Relaxed surfaces of ScHf3Si4 (Pm)

Miller indices refer to the conventional cell with roughly a = 5.3 Å, b = 3.7 Å, c = 7.0 Å, beta = 90.3°. A slab's termination, or an adsorbate's site, needn't be the most stable one. Unless it was free, the lattice is the bulk crystal's, which may come from another functional.

A (101) slab (6 Hf, 2 Sc and 8 Si atoms), relaxed in RPBE with the first 8 atoms held:
16
Lattice="3.7701 0 0 0 8.861 0 0 0 22.4293" pbc="T T F"
Hf 0 1.836 6.355
Hf 1.885 8.201 6.783
Si 0 6.432 7.68
Hf 1.885 4.412 7.814
Si 1.885 1.551 8.196
Si 0 2.917 9.012
Si 1.885 6.878 9.377
Sc 0 8.859 9.446
Hf 0 5.213 10.415
Hf 1.885 2.48 10.917
Hf 1.885 7.622 12.023
Si 0 0.794 12.125
Si 1.885 4.795 12.409
Si 0 5.996 13.367
Si 1.885 1.083 13.631
Sc 0 3.19 13.58

A (101) slab (6 Hf, 2 Sc and 8 Si atoms), relaxed in RPBE with the first 8 atoms held:
16
Lattice="3.7701 0 0 0 8.861 0 0 0 22.4293" pbc="T T F"
Si 1.885 1.062 6.282
Sc 0 3.168 6.322
Si 0 5.984 6.518
Si 1.885 4.773 7.477
Si 0 0.771 7.79
Hf 1.885 7.602 7.89
Hf 1.885 2.451 8.992
Hf 0 5.227 9.446
Sc 0 8.848 10.442
Si 1.885 6.871 10.575
Si 0 2.902 10.875
Si 1.885 1.559 11.641
Hf 1.885 4.395 12.092
Si 0 6.428 12.253
Hf 1.885 8.225 13.115
Hf 0 1.842 13.512

A (101) slab with H added as an adsorbate (1 H, 12 Hf, 4 Sc and 16 Si atoms), relaxed in RPBE with the first 16 atoms held:
33
Lattice="7.5401 0 0 0 8.861 0 0 0 22.4293" pbc="T T F"
Si 1.885 1.062 6.282
Si 5.655 1.062 6.282
Sc 0 3.168 6.322
Sc 3.77 3.168 6.322
Si 0 5.984 6.518
Si 3.77 5.984 6.518
Si 1.885 4.773 7.477
Si 5.655 4.773 7.477
Si 0 0.771 7.79
Si 3.77 0.771 7.79
Hf 1.885 7.602 7.89
Hf 5.655 7.602 7.89
Hf 1.885 2.451 8.992
Hf 5.655 2.451 8.992
Hf 0 5.227 9.446
Hf 3.77 5.227 9.446
Sc 0.007 8.844 10.437
Sc 3.763 8.845 10.438
Si 1.885 6.867 10.574
Si 5.655 6.871 10.57
Si 0.007 2.911 10.875
Si 3.763 2.911 10.875
Si 1.885 1.563 11.647
Si 5.655 1.551 11.602
Hf 1.885 4.406 12.1
Hf 5.655 4.394 12.102
Si 3.777 6.431 12.269
Si 7.534 6.43 12.268
Hf 1.884 8.224 13.108
Hf 5.656 8.238 13.119
Hf 3.798 1.824 13.503
Hf 7.512 1.827 13.504
H 5.66 1.013 14.422

A (101) slab with H added as an adsorbate (1 H, 12 Hf, 4 Sc and 16 Si atoms), relaxed in RPBE with the first 16 atoms held:
33
Lattice="7.5401 0 0 0 8.861 0 0 0 22.4293" pbc="T T F"
Si 1.885 1.062 6.282
Si 5.655 1.062 6.282
Sc 0 3.168 6.322
Sc 3.77 3.168 6.322
Si 0 5.984 6.518
Si 3.77 5.984 6.518
Si 1.885 4.773 7.477
Si 5.655 4.773 7.477
Si 0 0.771 7.79
Si 3.77 0.771 7.79
Hf 1.885 7.602 7.89
Hf 5.655 7.602 7.89
Hf 1.885 2.451 8.992
Hf 5.655 2.451 8.992
Hf 0 5.227 9.446
Hf 3.77 5.227 9.446
Sc 3.801 8.84 10.442
Sc 7.509 8.84 10.442
Si 1.885 6.867 10.588
Si 5.655 6.86 10.576
Si 3.774 2.9 10.876
Si 7.536 2.9 10.877
Si 1.885 1.503 11.56
Si 5.655 1.575 11.719
Hf 1.885 4.359 12.133
Hf 5.655 4.418 12.069
Si 0.003 6.42 12.258
Si 3.767 6.42 12.259
Hf 1.885 8.235 13.117
Hf 5.655 8.197 13.137
Hf 0.132 1.883 13.503
Hf 3.638 1.883 13.503
H 1.885 3.194 13.934
